Relaxed structures from a DFT study of an O vacancy holding one H in amorphous In-Ga-Zn oxide (In:Ga:Zn = 1:2:1)

They can include metastable forms and reference structures, such as a clean host or a free molecule. Learned potentials proposed many of the starting structures, and made any amorphous part.

A periodic cell (Ga36HIn18O98Zn18, charge +1), relaxed in HSE06:
171
Lattice="12.8828 0 0 0 12.8828 0 0 0 12.8828" pbc="T T T"
Ga 11.187 11.168 0.037
O 11.247 0.12 0.104
O 0.08 10.617 0.052
O 3.237 2.483 0.509
Ga 1.15 9.226 0.606
O 3.578 5.29 0.697
Zn 4.742 1.284 0.857
O 12.73 5.196 0.893
In 8.235 10.442 1.031
In 1.641 6.325 1.08
O 9.539 6.703 1.076
Ga 4.576 6.904 1.058
O 6.401 6.495 1.315
In 10.969 8.146 1.255
O 10.287 10.169 1.275
Ga 2.346 11.938 1.271
Ga 9.307 3.65 1.42
Ga 5.295 11.125 1.413
Zn 12.344 1.053 1.472
O 8.782 1.811 1.457
Ga 6.28 4.579 1.588
O 2.394 10.143 1.552
O 4.062 12.461 1.62
O 6.949 11.911 1.74
O 0.233 8.12 1.773
O 1.159 0.145 2.137
O 3.195 7.425 2.124
Zn 3.308 3.955 2.333
O 7.935 4.488 2.302
Zn 8.119 6.802 2.334
Ga 7.515 0.751 2.414
O 5.922 1.645 2.385
O 5.264 9.599 2.4
O 10.7 3.881 2.613
Ga 12.561 4.4 2.609
O 0.042 2.587 2.749
O 8.014 8.992 2.693
O 1.612 4.998 2.768
Zn 3.425 9.166 2.936
O 5.059 4.711 2.983
O 11.281 0.352 3.142
Ga 1.529 1.651 3.305
O 11.14 7.975 3.386
O 3.107 2.467 3.516
Ga 12.833 8.673 3.556
Ga 6.464 9.136 3.801
Zn 0.05 12.113 3.782
Zn 4.719 1.413 3.929
O 8.261 12.859 3.919
In 10.738 2.269 3.957
O 0.516 10.318 3.992
O 8.819 6.523 4.107
Ga 10.003 12.363 4.172
In 9.492 8.899 4.287
O 8.735 2.593 4.428
Zn 8.344 4.453 4.371
O 12.321 5.293 4.407
O 5.535 7.619 4.396
O 10.486 10.674 4.388
Ga 5.311 5.773 4.471
In 1.795 5.947 4.559
O 3.616 12.739 4.594
O 0.839 0.762 4.738
Zn 10.71 6.296 4.705
O 1.089 7.823 4.735
O 3.475 9.651 4.844
O 6.135 10.702 4.824
Ga 4.423 11.229 5.258
O 3.693 6.027 5.394
O 7.737 8.833 5.439
O 6.746 5.144 5.464
O 5.789 1.782 5.639
O 10.243 0.566 5.726
O 11.688 2.831 5.696
Ga 2.187 0.239 5.846
In 7.993 1.144 5.79
H 9.885 10.781 5.751
O 1.451 4.433 5.92
In 1.456 9.608 5.877
Ga 12.532 4.372 6.08
O 9.477 5.009 6.128
O 10.255 7.776 6.053
In 4.24 7.994 6.107
In 8.216 6.78 6.179
Ga 7.409 10.662 6.241
O 1.501 11.578 6.446
O 9.256 10.927 6.522
Zn 6.435 3.513 6.603
O 3.075 1.542 6.822
Ga 4.832 0.862 6.944
Ga 11.473 1.391 6.86
In 2.971 3.605 6.935
O 7.096 12.465 6.878
O 4.439 11.904 6.98
O 12.62 9.457 7.073
O 8.014 2.649 7.378
O 2.925 9.025 7.357
O 0.235 0.964 7.516
Ga 9.882 3.928 7.527
O 4.835 3.98 7.513
Ga 11.094 8.551 7.493
O 5.421 7.171 7.578
O 11.788 4.791 7.707
O 6.596 9.921 7.733
In 12.837 11.58 7.854
O 10.479 2.267 8.136
Ga 10.239 11.461 8.053
O 8.027 7.094 8.283
Ga 6.6 8.276 8.433
Zn 5.187 5.48 8.606
In 5.928 11.736 8.586
O 1.911 3.726 8.707
O 10.138 9.682 8.687
O 5.281 0.952 8.764
O 11.197 7.36 8.933
Ga 2.998 10.082 8.855
O 1.597 11.21 9.137
O 9.126 12.527 9.062
In 8.715 1.655 9.162
In 0.927 1.859 9.213
O 9.352 4.46 9.243
Ga 12.032 5.797 9.24
Ga 8.225 5.843 9.642
O 0.908 6.339 9.722
O 4.338 10.97 9.749
O 6.613 5.01 9.916
Ga 2.268 5.054 9.886
O 3.811 6.036 9.886
O 5.916 8.489 10.134
Ga 4.322 1.565 10.194
O 2.879 8.697 10.184
O 12.749 0.114 10.321
O 2.533 1.339 10.387
O 12.389 2.852 10.385
O 6.958 11.38 10.387
In 10.952 8.844 10.451
O 0.104 9.317 10.453
Ga 4.3 7.639 10.643
Ga 1.241 7.945 10.596
O 7.324 2.035 10.71
O 4.542 3.335 10.696
Zn 10.325 3.604 10.735
Zn 8.943 11.511 10.688
Ga 6.376 3.578 11.04
O 11.464 5.265 10.95
In 0.748 11.286 11
O 10.045 1.697 11.076
O 8.54 6.571 11.282
Ga 6.248 9.937 11.316
O 10.548 10.695 11.289
Ga 11.835 1.238 11.389
Zn 3.939 11.82 11.446
Zn 6.844 0.212 11.547
O 2.031 4.425 11.598
O 4.981 0.656 11.749
In 0.023 4.054 12.053
O 11.14 7.665 12.133
Zn 1.983 1.402 12.269
Ga 3.763 3.911 12.324
Ga 10.076 6.077 12.254
O 5.024 7.516 12.293
O 2.218 12.239 12.304
Zn 7.094 7.324 12.394
O 1.627 7.778 12.423
O 7.573 9.227 12.395
O 8.373 12.247 12.444
O 5.074 10.656 12.518
O 9.785 4.213 12.63
O 0.153 2.018 12.734
Zn 9.384 0.954 12.753
O 5.844 3.862 12.841
